Relaxed structures from a DFT study of interstitial O in SiO2 (P3221)

They can include metastable forms and reference structures, such as a clean host or a free molecule. Learned potentials proposed many of the starting structures, and made any amorphous part.

A periodic cell (O97Si48), relaxed in HSE06:
145
Lattice="-12.2981 4.2602 0 -2.4596 -12.7805 0 7.3788 4.2602 10.8321" pbc="T T T"
Si -6.048 -10.48 0
Si -8.551 -6.27 0.015
Si -1.164 -2.016 0.007
Si -13.582 -6.127 0.278
O -2.191 -6.016 0.648
O -9.579 -1.81 0.648
O -7.067 2.532 0.629
O -4.605 -10.211 0.667
O -12.037 -6.018 0.688
O -7.111 -6.022 0.686
O -4.639 -1.77 0.653
O -12.027 2.494 0.682
O -12.043 -2.569 1.131
O -7.101 -2.503 1.137
O -2.181 -2.531 1.147
O -9.535 1.831 1.131
O -4.608 1.8 1.147
O -9.575 -6.772 1.154
O -4.647 -6.756 1.152
O -2.171 -10.692 1.576
Si -11.011 -6.522 1.831
Si -6.088 -6.522 1.827
Si -1.184 -6.543 1.792
Si -8.547 -2.269 1.798
Si -3.625 -2.271 1.803
Si -10.984 2.007 1.805
Si -6.07 2.018 1.787
Si -3.731 -10.628 1.954
O -1.738 -7.915 2.436
O -11.442 0.589 2.421
O -6.594 0.631 2.413
O -11.529 -7.898 2.48
O -6.598 -7.902 2.479
O -9.043 -3.646 2.464
O -4.137 -3.649 2.458
O -1.763 0.721 2.476
O -1.046 -5.418 2.941
O -8.453 -1.136 2.943
O -10.912 -5.403 2.988
O -5.994 -5.412 2.992
O 1.378 -1.156 2.986
O -3.537 -1.148 2.959
O -6.01 3.118 2.964
O -3.8 -9.506 3.108
Si -7.537 -8.533 3.628
Si -2.67 -8.474 3.633
Si -9.969 -4.265 3.627
Si -0.102 -4.276 3.57
Si -5.08 -4.248 3.62
Si -7.511 0.002 3.584
Si -2.636 0.005 3.623
Si -9.989 4.244 3.641
O -3.48 -7.241 4.246
O -6.03 -3.098 4.218
O -1.02 -3.1 4.173
O -8.454 1.13 4.239
O -8.48 -7.401 4.274
O -10.895 -3.124 4.28
O -3.594 1.087 4.329
O 1.373 1.108 4.306
O -1.728 -9.163 4.744
O -6.56 -0.602 4.739
O -1.618 -0.603 4.711
O -9.026 -4.888 4.775
O 0.799 -4.887 4.759
O -4.17 -4.816 4.827
O -9.039 3.618 4.784
O -4.161 3.609 4.79
Si -1.081 -1.983 5.334
Si -8.54 -6.275 5.426
Si 1.306 -6.258 5.43
Si -3.607 -6.19 5.445
Si -6.072 -1.992 5.391
Si -8.521 2.231 5.415
Si 1.282 2.265 5.423
Si -3.634 2.242 5.454
O -4.61 -1.803 6.042
O 0.364 -1.75 5.998
O -7.083 -6.064 6.075
O -2.173 -5.939 6.122
O -9.563 -1.74 6.116
O -7.066 2.45 6.063
O -2.172 2.493 6.076
O 2.735 2.538 6.062
O -4.613 -6.817 6.539
O -7.102 -2.477 6.525
O -2.088 -2.478 6.48
O 0.275 -6.756 6.564
O 2.781 -2.529 6.581
O -4.614 1.763 6.64
O 0.29 1.783 6.599
O -7.103 6.041 6.58
Si -3.538 -2.305 7.137
Si -6.06 -6.591 7.2
Si -1.158 -6.501 7.241
Si -8.522 -2.253 7.238
Si 1.32 -2.254 7.197
Si -1.167 2.008 7.239
Si 3.742 2.04 7.221
Si -6.083 1.984 7.252
O -3.92 -3.783 7.683
O 0.758 -3.616 7.843
O -1.692 -7.89 7.854
O -9.02 -3.645 7.876
O -6.576 0.607 7.92
O -1.673 0.622 7.877
O 3.233 0.659 7.869
O -4.128 4.825 7.861
O -3.471 -1.224 8.334
O 1.381 -1.127 8.348
O -5.903 -5.477 8.353
O -1.051 -5.417 8.428
O 3.87 -5.419 8.419
O -6.051 3.127 8.389
O -1.102 3.133 8.395
O 3.819 3.168 8.37
Si -4.895 -4.33 8.836
Si 2.326 -8.506 9.032
Si -0.132 -4.244 9.031
Si -2.607 -0.045 9.009
Si 2.301 0.014 9.013
Si -5.074 4.232 9.029
Si -0.154 4.271 9.024
O -5.751 -2.954 9.097
Si -7.53 0.003 9.071
O 1.424 -7.34 9.679
O -1.079 -3.123 9.685
O 3.806 -3.108 9.662
O -3.571 1.072 9.657
O 1.359 1.146 9.66
O -5.973 5.397 9.673
O -1.075 5.426 9.666
O -4.09 -4.834 10.132
O 0.828 -4.838 10.181
O -6.577 -3.221 10.248
O -1.68 -0.633 10.191
O 3.222 -0.613 10.179
O -4.152 3.578 10.176
O 0.783 3.648 10.18
O 5.673 3.611 10.197
O -6.631 -0.555 10.293
Si 3.736 -1.994 10.827
Si -3.644 2.192 10.818
Si 1.291 2.261 10.823
Si -1.14 6.562 10.809

A periodic cell (O97Si48, charge +1, net moment 1 μB), relaxed in HSE06:
145
Lattice="-12.2981 4.2602 0 -2.4596 -12.7805 0 7.3788 4.2602 10.8321" pbc="T T T"
Si -6.076 -10.524 0.009
Si -13.508 -6.261 0.041
Si -1.121 -2.021 0.036
Si -8.561 2.237 0.019
O -9.251 -1.578 0.497
O -12.031 -6.026 0.628
O -7.111 -6.049 0.631
O -4.535 -1.751 0.603
O -4.629 -10.288 0.676
O -2.238 -6.009 0.702
O -11.979 2.532 0.69
O -7.12 2.528 0.671
O -11.805 -1.686 0.814
O -9.571 -6.765 1.146
O -4.659 -6.754 1.119
O -2.179 -10.971 1.25
O -6.955 -2.515 1.177
O -2.12 -2.515 1.202
O -9.556 1.698 1.176
O -4.643 1.802 1.161
O -12.247 -2.82 1.264
Si -3.665 -10.821 1.85
Si -11.021 -6.504 1.788
Si -6.104 -6.524 1.791
Si -3.592 -2.27 1.805
Si -8.415 -2.203 1.762
Si -10.989 2.002 1.844
Si -6.09 2.043 1.816
Si -1.478 -6.538 1.986
O -9.147 -3.533 2.286
O -4.142 -3.657 2.41
O -1.7 0.544 2.431
O -11.524 -7.861 2.482
O -6.581 -7.908 2.451
O -1.946 -7.931 2.543
O 0.731 -3.626 2.483
O -6.573 0.65 2.458
O -6.024 -5.392 2.934
O -10.959 -5.323 2.886
O -8.413 -1.122 2.947
O -1.1 -5.427 3.039
O -3.569 -1.176 2.991
O 1.422 -1.157 3.01
O -6.021 3.157 2.981
O -3.686 -9.771 3.083
Si -10.012 -4.18 3.497
Si -7.517 -8.505 3.622
Si -5.078 -4.261 3.578
Si -7.492 0.025 3.619
Si -2.629 -0.032 3.621
Si -9.964 4.265 3.647
Si -2.8 -8.616 3.743
Si -0.177 -4.237 3.664
O -6.001 -3.119 4.234
O -10.94 -3.041 4.157
O -8.414 -7.33 4.259
O -1.151 -3.137 4.298
O -3.532 1.137 4.256
O 1.37 1.118 4.298
O -8.428 1.155 4.274
O -3.71 -7.466 4.387
O -9.053 -4.8 4.623
O -4.121 -4.898 4.712
O -1.748 -9.175 4.814
O 0.759 -4.859 4.811
O -6.573 -0.619 4.773
O -1.708 -0.636 4.798
O -4.125 3.633 4.77
O -9.006 3.658 4.792
Si -8.52 -6.14 5.337
Si 1.285 -6.266 5.398
Si -6.081 -2.013 5.405
Si 1.304 2.246 5.443
Si -8.511 2.269 5.438
Si -3.598 2.257 5.412
Si -3.67 -6.25 5.452
Si -1.195 -2.009 5.457
O -7.07 -5.763 5.942
O -2.188 -6.053 6.043
O 2.764 2.537 6.04
O -9.567 -1.791 6.058
O -4.631 -1.791 6.064
O 0.275 -1.774 6.061
O -7.073 2.504 6.126
O -2.144 2.505 6.079
O 0.266 -6.825 6.515
O -7.051 6.166 6.522
O -4.673 -6.623 6.648
O -7.099 -2.505 6.553
O -2.185 -2.502 6.635
O 2.75 -2.502 6.56
O -4.594 1.755 6.579
O 0.331 1.761 6.631
Si -6.175 -6.35 7.144
Si -1.17 -6.558 7.192
Si -8.545 -2.263 7.214
Si -3.655 -2.266 7.25
Si 1.301 -2.252 7.21
Si -6.039 1.984 7.247
Si -1.138 1.984 7.229
Si 3.789 2.051 7.186
O -4.407 5.046 7.58
O -1.712 -7.933 7.837
O -1.644 0.573 7.818
O 3.302 0.646 7.818
O 3.25 -7.894 7.886
O -4.195 -3.62 7.929
O 0.782 -3.62 7.874
O -6.546 0.605 7.898
O -1.054 -5.439 8.345
O 1.398 -1.103 8.338
O -6.122 -5.354 8.405
O 3.835 -5.385 8.355
O -3.595 -1.107 8.381
O -5.904 3.074 8.442
O -1.097 3.065 8.447
O 3.828 3.135 8.377
Si -5.02 4.342 8.875
Si 2.323 -8.534 9.04
Si -0.145 -4.287 9.009
Si -7.527 -0.005 9.023
Si -2.565 -0.04 8.981
Si 2.347 0.031 8.967
Si -0.134 4.241 9.04
Si -5.145 -4.258 9.07
O 3.846 -3.099 9.641
O -3.394 1.2 9.645
O 1.422 1.168 9.631
O 1.393 -7.408 9.711
O -1.113 -3.184 9.673
O -6.084 -3.131 9.73
O -3.706 3.861 9.728
O -1.062 5.377 9.695
O -5.912 5.317 9.773
O -1.666 -0.669 10.146
O 3.263 -0.6 10.139
O -4.218 -4.927 10.205
O 0.807 -4.896 10.158
O -6.643 -0.619 10.225
O 0.827 3.639 10.185
O 5.722 3.579 10.166
Si -3.151 2.556 10.419
Si -1.177 -2.051 10.815
Si 3.71 -1.991 10.792
Si 1.386 2.266 10.809

A periodic cell (O97Si48, charge -2), relaxed in HSE06:
145
Lattice="-12.2981 4.2602 0 -2.4596 -12.7805 0 7.3788 4.2602 10.8321" pbc="T T T"
Si -8.568 -6.262 0.024
Si -13.496 -6.191 0
Si -8.559 2.253 0.015
O -2.224 -6.158 0.564
O -9.613 -1.716 0.628
O -12.056 -6.002 0.738
O -7.11 -6.042 0.664
O -4.681 -1.702 0.659
O -7.117 2.517 0.671
O -12.005 2.626 0.741
O -4.724 -10.216 0.785
O -2.186 -2.378 1.019
O -4.654 -6.847 1.101
O -12.03 -2.549 1.124
O -7.151 -2.478 1.092
O -4.671 1.723 1.116
O -2.211 -10.983 1.152
O -9.578 -6.721 1.189
O -9.575 1.753 1.161
Si -1.204 -6.564 1.729
Si -3.612 -2.22 1.74
Si -3.642 -10.754 1.829
Si -6.067 -6.557 1.785
Si -8.596 -2.244 1.763
Si -6.096 1.974 1.798
Si -11.027 -6.492 1.861
Si -11.003 2.03 1.851
O -4.09 -3.632 2.345
O -9.102 -3.636 2.392
O -6.646 0.599 2.417
O -11.481 -7.895 2.511
O -6.614 -7.903 2.479
O -1.668 -7.918 2.466
O 0.757 -3.622 2.45
O -1.68 0.632 2.473
O -1.125 -5.391 2.844
O -5.921 -5.422 2.92
O -3.527 -1.153 2.944
O -8.515 -1.148 2.932
O -3.526 -9.681 3.034
O -10.923 -5.387 3.035
O 1.434 -1.157 3.044
O -5.987 3.074 2.973
Si -4.993 -4.257 3.532
Si -7.524 -8.566 3.631
Si -2.574 -8.541 3.637
Si -9.927 -4.263 3.633
Si -0.182 -4.307 3.575
Si -7.536 -0.055 3.601
Si -2.616 -0.012 3.612
Si -9.904 4.226 3.688
O -5.924 -3.16 4.21
O -1.12 -3.167 4.228
O -8.476 -7.465 4.306
O -3.496 -7.404 4.304
O -8.463 1.075 4.267
O -3.571 1.084 4.296
O -10.781 -3.134 4.375
O 1.476 1.102 4.367
O -3.997 -4.861 4.649
O 0.72 -4.961 4.727
O -8.897 -4.936 4.666
O -6.552 -0.732 4.653
O -1.668 -0.651 4.746
O -1.613 -9.16 4.772
O -8.948 3.571 4.799
O -4.113 3.589 4.77
Si -8.484 -6.29 5.416
Si -3.518 -6.203 5.377
Si -6.139 -2.09 5.425
Si -1.176 -2.043 5.382
Si 1.379 -6.233 5.499
Si -8.498 2.156 5.46
Si -3.63 2.213 5.452
Si 1.367 2.269 5.47
O -7.014 -6.144 6.048
O -2.059 -5.963 6.003
O 0.274 -1.807 6.027
O -2.143 2.449 6.039
O -4.683 -1.806 6.09
O -7.058 2.339 6.111
O -9.568 -1.538 6.186
O 2.785 2.57 6.154
O -7.173 -2.735 6.449
O -2.191 -2.509 6.537
O 0.325 -6.767 6.612
O -4.504 -6.59 6.583
O 2.714 -2.512 6.568
O -4.599 1.765 6.646
O 0.328 1.792 6.607
O -7.059 6.093 6.575
Si -1.127 -6.493 7.211
Si -5.966 -6.437 7.229
Si 1.278 -2.254 7.209
Si -3.632 -2.25 7.21
O -7.559 -0.45 7.238
Si -1.143 2.001 7.216
Si -8.407 -1.966 7.334
Si -6.034 2.124 7.348
Si 3.822 2.069 7.291
O -9.144 -3.53 7.671
O -1.733 -7.856 7.823
O -4.059 -3.621 7.923
O 0.73 -3.593 7.905
O -1.616 0.615 7.876
O 3.291 0.671 7.9
O -5.928 3.6 8.017
O -3.796 4.984 8.022
O -6.014 -5.266 8.324
O -3.515 -1.113 8.345
O 1.347 -1.068 8.297
O -1.1 -5.391 8.389
O -1.114 3.144 8.353
O -6.391 1.175 8.538
O 3.937 3.148 8.468
Si 2.408 -8.366 8.938
Si -7.533 -0.095 8.865
O 3.786 -5.805 8.952
Si -5.052 -4.206 9.046
Si -2.586 0.006 9.012
Si 2.337 -0.012 9.004
Si -0.17 4.278 8.993
Si -4.971 4.425 8.974
Si -0.181 -4.248 9.056
O 3.66 -3.296 9.586
O -3.498 1.161 9.635
O -5.84 5.609 9.622
O 1.376 -7.355 9.678
O -5.951 -3.088 9.722
O -1.143 -3.13 9.706
O 1.409 1.114 9.691
O -1.091 5.39 9.696
O 3.229 -0.738 10.122
O 0.785 3.629 10.112
O 5.832 3.832 10.131
O -4.154 -4.902 10.192
O 0.727 -4.863 10.228
O -6.539 -0.571 10.159
O -1.678 -0.622 10.189
O -4.27 3.6 10.168
Si 3.713 -2.176 10.708
Si 1.293 -6.248 10.829
Si -3.676 2.25 10.796
Si 1.28 2.266 10.804
Si 6.276 2.442 10.787

A periodic cell (O97Si48, charge -1, net moment 1 μB), relaxed in HSE06:
145
Lattice="-12.2981 4.2602 0 -2.4596 -12.7805 0 7.3788 4.2602 10.8321" pbc="T T T"
Si -8.531 -6.278 0.017
Si -3.599 -6.258 0.005
Si -8.548 2.257 0.002
Si -6.116 -2.064 0.056
O -4.607 -10.302 0.62
O -12.003 -6.018 0.626
O -9.539 -1.784 0.62
O -12.006 2.631 0.572
O -7.083 -6.034 0.677
O -2.154 -6.007 0.652
O -4.678 -1.801 0.723
O -7.096 2.496 0.658
O -2.156 -11.038 1.13
O -12.006 -2.518 1.118
O -2.176 -2.43 1.144
O -9.583 1.79 1.136
O -4.614 -6.767 1.151
O -9.553 -6.741 1.176
O -7.128 -2.649 1.167
O -4.613 1.805 1.172
Si -11.065 2.02 1.745
Si -3.605 -10.787 1.785
Si -11.016 -6.506 1.808
Si -6.054 -6.515 1.821
Si -1.135 -6.493 1.813
Si -8.565 -2.284 1.807
Si -3.607 -2.249 1.843
Si -6.07 2.033 1.81
O 0.601 -3.6 2.244
O -11.54 -7.895 2.431
O -1.671 -7.89 2.424
O -6.57 -7.887 2.482
O -9.167 -3.591 2.511
O -4.064 -3.636 2.519
O -6.54 0.649 2.468
O -1.673 0.628 2.451
O -3.528 -9.658 2.93
O 1.354 -1.153 2.942
O -8.387 -1.12 2.894
O -10.979 -5.4 2.974
O -5.948 -5.395 2.974
O -1.04 -5.4 2.966
O -3.545 -1.115 2.988
O -6.012 3.166 2.957
Si -7.532 -8.493 3.624
Si -2.594 -8.518 3.582
Si -0.024 -4.297 3.638
Si -7.498 0.01 3.594
Si -2.6 0.021 3.624
Si -10.015 4.245 3.582
Si -5.011 -4.277 3.656
Si -10.11 -4.223 3.663
O 1.499 -4.91 4.081
O -0.924 -2.985 4.115
O -3.545 -7.401 4.239
O 1.341 1.118 4.234
O -8.42 1.157 4.238
O -8.464 -7.346 4.256
O -11.088 -3.164 4.334
O -5.968 -3.153 4.297
O -3.536 1.172 4.254
O -1.674 -9.158 4.74
O -6.577 -0.631 4.748
O -9.073 3.636 4.743
O -9.127 -4.864 4.78
O -4.091 -4.92 4.815
O -1.681 -0.584 4.797
O -4.161 3.652 4.792
O -0.054 -4.965 5.305
Si -3.613 -6.329 5.445
Si -8.571 -6.226 5.415
Si 1.155 -6.144 5.38
Si -6.109 -2.01 5.427
Si -1.131 -2.003 5.354
Si 1.288 2.243 5.387
Si -8.551 2.262 5.397
Si -3.633 2.272 5.428
O 2.746 2.449 6.028
O -7.122 -5.966 6.065
O -4.678 -1.756 6.115
O -9.664 -1.683 6.078
O 0.264 -1.72 6.114
O -7.111 2.523 6.071
O -2.19 2.513 6.094
O -2.206 -6.204 6.18
O -2.195 -2.557 6.446
O -4.697 -6.827 6.53
O -7.185 -2.474 6.527
O 2.73 -2.496 6.544
O -4.652 1.766 6.571
O 0.281 1.773 6.555
O -7.094 6.024 6.579
O 0.358 -6.916 6.661
Si -6.119 -6.518 7.202
Si -3.597 -2.291 7.182
Si -8.642 -2.215 7.179
Si 1.292 -2.248 7.228
Si -6.106 2.006 7.219
Si -1.159 2.008 7.227
Si 3.742 2 7.208
Si -1.085 -6.612 7.273
O 3.183 -7.869 7.837
O -4.112 -3.667 7.84
O -6.62 0.618 7.847
O -4.213 4.896 7.84
O 0.795 -3.615 7.902
O -1.651 0.618 7.868
O 3.253 0.619 7.873
O -1.591 -7.964 8.005
O -5.987 -5.412 8.367
O -1.051 -5.427 8.388
O 3.796 -5.387 8.372
O -3.464 -1.191 8.356
O 1.397 -1.139 8.395
O -6.037 3.112 8.391
O -1.079 3.112 8.396
O 3.782 3.129 8.355
Si 2.257 -8.504 8.985
Si -5.048 -4.272 9.004
Si -0.142 -4.274 9.029
Si -7.548 -0.007 9.011
Si -2.576 -0.027 9.018
Si 2.326 0.001 9.036
Si -5.093 4.252 9.026
Si -0.147 4.228 9.092
O -5.977 -3.124 9.641
O 1.331 -7.388 9.683
O -1.086 -3.15 9.702
O 3.847 -3.112 9.673
O -3.534 1.095 9.659
O 1.389 1.141 9.676
O -6.009 5.379 9.71
O -1.092 5.386 9.687
O -4.11 3.604 10.124
O 5.667 3.64 10.118
O -4.111 -4.882 10.163
O 0.808 -4.869 10.192
O -6.604 -0.641 10.155
O -1.644 -0.637 10.184
O 3.254 -0.616 10.201
O 0.696 3.582 10.306
Si 1.306 -6.257 10.827
Si -6.072 -2.013 10.804
Si -3.613 2.234 10.805
Si 6.212 2.297 10.812

A periodic cell (O97Si48), relaxed in HSE06:
145
Lattice="-12.2981 4.2602 0 -2.4596 -12.7805 0 7.3788 4.2602 10.8321" pbc="T T T"
Si -6.072 -10.514 0.001
Si -13.499 -6.247 0.043
Si -1.114 -2.016 0.01
Si -8.564 2.238 0.004
O -9.241 -1.662 0.406
O -12.019 -6.039 0.628
O -7.098 -6.013 0.622
O -4.537 -1.75 0.593
O -4.631 -10.277 0.678
O -2.176 -6.05 0.666
O -7.124 2.535 0.66
O -11.977 2.553 0.665
O -11.793 -1.671 0.932
O -9.551 -6.751 1.135
O -4.644 -6.743 1.103
O -4.645 1.803 1.144
O -2.178 -10.95 1.249
O -6.952 -2.515 1.184
O -2.116 -2.501 1.178
O -9.561 1.708 1.162
O -12.165 -2.973 1.44
Si -8.445 -2.208 1.709
Si -11.001 -6.503 1.784
Si -6.085 -6.51 1.771
Si -3.585 -2.27 1.787
Si -10.999 2.011 1.828
Si -6.092 2.047 1.799
Si -3.661 -10.804 1.853
Si -1.316 -6.596 1.91
O -9.134 -3.539 2.294
O -6.585 -7.894 2.421
O -4.133 -3.654 2.398
O -1.694 0.551 2.418
O -6.57 0.655 2.443
O -11.489 -7.878 2.459
O -2.011 -7.9 2.518
O 0.703 -3.588 2.481
O -10.937 -5.356 2.91
O -6.005 -5.395 2.932
O -8.442 -1.102 2.883
O -1.135 -5.44 3.017
O -3.562 -1.176 2.973
O 1.423 -1.135 2.982
O -6.017 3.165 2.959
O -3.694 -9.772 3.096
Si -10.009 -4.181 3.493
Si -7.51 -8.497 3.597
Si -5.055 -4.266 3.571
Si -0.205 -4.269 3.623
Si -7.512 0.015 3.58
Si -2.62 -0.036 3.605
Si -9.95 4.272 3.619
Si -2.802 -8.59 3.724
O -10.926 -3.074 4.207
O -5.977 -3.129 4.235
O -3.533 1.126 4.238
O -8.429 1.155 4.247
O -8.407 -7.334 4.251
O -1.159 -3.163 4.302
O 1.396 1.14 4.256
O -3.733 -7.49 4.427
O -9.025 -4.799 4.609
O -4.1 -4.9 4.705
O -6.598 -0.639 4.734
O -4.118 3.629 4.737
O -1.748 -9.166 4.798
O 0.766 -4.863 4.769
O -1.699 -0.649 4.777
O -9.008 3.657 4.775
Si -8.513 -6.139 5.327
Si 1.296 -6.247 5.391
Si -6.079 -2.012 5.391
Si -1.197 -2.026 5.443
Si -8.511 2.266 5.415
Si -3.599 2.254 5.388
Si 1.295 2.25 5.416
Si -3.658 -6.251 5.454
O -7.064 -5.781 5.943
O -2.174 -6.056 6.043
O -9.552 -1.751 6.045
O 2.746 2.534 6.044
O -4.639 -1.76 6.061
O 0.267 -1.777 6.062
O -7.076 2.503 6.106
O -2.15 2.499 6.052
O 0.294 -6.773 6.541
O -7.096 -2.503 6.541
O 2.748 -2.506 6.534
O -4.604 1.756 6.548
O -7.058 6.172 6.503
O -2.197 -2.493 6.624
O 0.31 1.717 6.575
O -4.656 -6.586 6.668
Si -1.153 -6.529 7.199
Si -6.167 -6.352 7.152
Si -8.541 -2.247 7.199
Si -3.661 -2.242 7.248
Si 1.308 -2.248 7.199
Si -6.039 1.994 7.233
Si -1.142 1.989 7.206
Si 3.786 2.055 7.178
O -4.377 5.04 7.593
O -1.676 0.611 7.84
O 3.316 0.652 7.821
O -1.658 -7.903 7.864
O 3.243 -7.88 7.861
O -4.212 -3.598 7.918
O 0.8 -3.617 7.87
O -6.55 0.613 7.879
O -1.067 -5.396 8.344
O 1.423 -1.104 8.329
O 3.846 -5.383 8.35
O -6.136 -5.337 8.402
O -3.595 -1.096 8.383
O -5.906 3.092 8.412
O -1.05 3.107 8.366
O 3.828 3.148 8.361
Si -4.991 4.326 8.892
Si 2.326 -8.522 9.021
Si -0.139 -4.262 9.007
Si -7.519 0.005 9.017
Si -2.607 0.008 9.006
Si 2.373 0.022 8.975
Si -0.118 4.248 9.027
Si -5.151 -4.246 9.063
O 3.842 -3.103 9.631
O 1.435 1.151 9.637
O 1.404 -7.393 9.7
O -6.087 -3.13 9.74
O -1.09 -3.141 9.662
O -3.481 1.196 9.664
O -3.702 3.842 9.746
O -5.906 5.329 9.746
O -1.048 5.383 9.682
O -1.678 -0.635 10.149
O 3.298 -0.607 10.137
O 5.726 3.588 10.143
O -4.212 -4.924 10.184
O 0.804 -4.885 10.157
O -6.631 -0.619 10.206
O 0.826 3.628 10.177
Si -3.31 2.518 10.554
Si -1.167 -2.009 10.807
Si 3.769 -1.995 10.8
Si 1.379 2.256 10.809

A periodic cell (O97Si48, charge +1, net moment 1 μB), relaxed in HSE06:
145
Lattice="-12.2981 4.2602 0 -2.4596 -12.7805 0 7.3788 4.2602 10.8321" pbc="T T T"
Si -8.544 -6.259 0.003
Si -3.657 -6.234 0.007
Si -13.557 -5.907 0.433
O -2.196 -6.016 0.65
O -4.638 -1.786 0.644
O -7.06 2.484 0.626
O -4.612 -10.208 0.653
O -7.117 -6.016 0.696
O -9.587 -1.815 0.651
O -12.017 2.504 0.662
O -12.024 -5.865 0.801
O -9.592 -6.764 1.125
O -12.054 -2.588 1.126
O -7.104 -2.506 1.132
O -2.18 -2.518 1.141
O -9.543 1.813 1.125
O -4.598 1.786 1.149
O -4.652 -6.744 1.165
O -2.212 -10.699 1.568
Si -6.095 -6.516 1.838
Si -1.19 -6.549 1.791
Si -8.547 -2.273 1.797
Si -3.629 -2.276 1.801
Si -10.995 1.995 1.798
Si -6.058 1.992 1.795
Si -10.973 -6.505 1.887
Si -3.785 -10.625 1.964
O -1.745 -7.955 2.39
O -11.559 -7.894 2.433
O -11.475 0.583 2.405
O -6.575 0.609 2.431
O -6.6 -7.902 2.482
O -9.043 -3.652 2.464
O -4.137 -3.65 2.47
O -1.782 0.718 2.474
O -8.456 -1.142 2.943
O -6.003 -5.407 3.006
O -1.048 -5.45 2.96
O -3.551 -1.151 2.957
O 1.374 -1.162 2.972
O -6.015 3.112 2.95
O -3.818 -9.5 3.109
O -10.85 -5.445 3.081
Si -7.553 -8.533 3.619
Si -2.672 -8.477 3.623
Si -0.111 -4.288 3.573
Si -5.084 -4.247 3.632
Si -7.518 -0.005 3.59
Si -2.654 -0.002 3.626
Si -9.995 4.242 3.621
Si -9.93 -4.256 3.663
O -8.513 -7.395 4.236
O -3.46 -7.223 4.215
O -6.032 -3.101 4.246
O -1.032 -3.117 4.184
O -8.458 1.137 4.225
O -10.881 -3.128 4.296
O -3.605 1.088 4.326
O 1.378 1.121 4.273
O -1.729 -9.164 4.73
O -1.624 -0.61 4.703
O -8.969 -4.857 4.806
O 0.813 -4.884 4.751
O -4.175 -4.817 4.842
O -6.592 -0.608 4.768
O -9.037 3.627 4.759
O -4.189 3.614 4.795
Si -1.073 -1.983 5.328
Si -8.544 -6.287 5.408
Si -3.59 -6.193 5.431
Si 1.321 -6.249 5.432
Si -6.07 -1.986 5.408
Si -8.523 2.241 5.398
Si 1.279 2.259 5.41
Si -3.649 2.245 5.45
O -7.069 -6.134 6.035
O -4.598 -1.777 6.038
O 0.374 -1.748 5.984
O -7.066 2.469 6.042
O -2.16 -5.943 6.114
O -9.532 -1.736 6.099
O -2.186 2.503 6.066
O 2.723 2.536 6.067
O -4.585 -6.836 6.535
O -2.072 -2.461 6.496
O 0.299 -6.736 6.58
O -7.054 -2.468 6.597
O 2.788 -2.521 6.573
O -4.623 1.758 6.64
O 0.273 1.756 6.562
O -7.107 6.038 6.562
Si -3.522 -2.27 7.125
Si -6.054 -6.657 7.154
Si -1.146 -6.5 7.239
Si -8.518 -2.251 7.236
Si 1.324 -2.253 7.188
Si -6.095 1.999 7.236
Si -1.176 1.993 7.215
Si 3.74 2.031 7.213
O -3.936 -3.759 7.659
O -1.682 -7.892 7.847
O 0.761 -3.619 7.831
O -1.703 0.608 7.845
O -9.005 -3.642 7.88
O -6.612 0.622 7.898
O 3.234 0.651 7.862
O -4.109 4.79 7.869
O -5.924 -5.489 8.289
O 1.382 -1.135 8.347
O -1.069 -5.407 8.421
O 3.86 -5.428 8.437
O -3.492 -1.239 8.365
O -6.064 3.127 8.387
O -1.083 3.105 8.379
O 3.835 3.154 8.369
Si -4.807 -4.479 8.76
Si 2.328 -8.512 9.025
Si -0.135 -4.24 9.019
Si -7.574 0.039 9.041
Si -2.61 -0.04 9.006
Si 2.296 0.014 9.007
Si -5.081 4.222 9.033
Si -0.139 4.244 9.007
O -5.708 -3.035 9.212
O 1.348 1.144 9.647
O 1.423 -7.349 9.671
O -1.076 -3.114 9.676
O 3.779 -3.097 9.673
O -3.579 1.07 9.656
O -5.969 5.407 9.658
O -1.085 5.383 9.653
O -4.055 -4.899 10.089
O 0.817 -4.846 10.17
O -1.672 -0.622 10.18
O 3.217 -0.598 10.184
O -4.171 3.572 10.19
O 0.794 3.643 10.174
O 5.715 3.634 10.183
O -6.639 -0.539 10.253
O -6.244 -3.195 10.38
Si 1.318 -6.226 10.82
Si -3.65 2.188 10.822
Si 6.216 2.247 10.831
Si 1.29 2.251 10.818
Si -1.123 6.493 10.815
